Relaxed point defects in Hf5Nb4C6 (C2/m)

Each is one defect in a periodic cell, named by the atoms that it adds and removes. Nearby atoms may have rearranged, and its site needn't be the most stable one. Unless it was free, the lattice is the bulk crystal's, which may come from another functional.

One C vacancy (C23Hf20Nb16), relaxed in r2SCAN:
59
Lattice="0 9.7348 0 4.4452 -4.8674 -7.5762 -11.1206 0 -0.2723" pbc="T T T"
Hf -6.667 -1.617 -7.841
Hf -6.667 1.617 -7.841
Hf 1.67 -3.255 -7.642
Hf 1.667 0 -7.638
Hf 1.67 3.255 -7.642
C -2.074 -3.236 -6.359
C -4.831 -1.647 -6.417
C -2.096 0 -6.355
C -4.831 1.647 -6.417
C -2.074 3.236 -6.359
C 0.717 -1.641 -6.281
C 0.717 1.641 -6.281
C 0.677 4.867 -6.275
C 3.515 -3.229 -6.201
C 3.46 0 -6.201
C 3.515 3.229 -6.201
Nb -0.255 -3.236 -5.162
Nb -5.83 -3.133 -5.211
Nb -3.025 -1.648 -5.245
Hf -5.819 0 -5.21
Nb -3.025 1.648 -5.245
Nb -5.83 3.133 -5.211
Nb -0.255 3.236 -5.162
Nb 2.533 -1.634 -5.079
Hf -0.265 0 -5.081
Nb 2.533 1.634 -5.079
Hf -3.076 4.867 -5.147
Hf 2.541 4.867 -5.018
Hf -9.198 0 -2.829
Nb -9.219 3.237 -2.78
Hf -6.426 4.867 -2.778
Nb -9.219 6.498 -2.78
Hf -3.624 0 -2.699
Nb -6.431 1.641 -2.73
Nb -6.431 8.094 -2.73
Nb -0.86 1.652 -2.559
Nb -3.648 3.237 -2.627
Hf -0.862 4.867 -2.635
Nb -3.648 6.498 -2.627
Nb -0.86 8.083 -2.559
C -7.369 0 -1.561
C -10.171 1.637 -1.623
C -7.398 3.221 -1.561
C -10.138 4.867 -1.643
C -7.398 6.514 -1.561
C -10.171 8.097 -1.623
C -4.614 1.644 -1.511
C -4.573 4.867 -1.509
C -4.614 8.091 -1.511
C -1.772 0 -1.413
C -1.833 3.225 -1.431
C -1.833 6.51 -1.431
Hf -8.313 1.659 -0.254
Hf -8.313 8.076 -0.254
Hf -5.571 0 -0.151
Hf -8.34 4.867 -0.209
Hf -5.556 3.254 -0.145
Hf -5.556 6.481 -0.145
Hf -0.005 0 -0.007
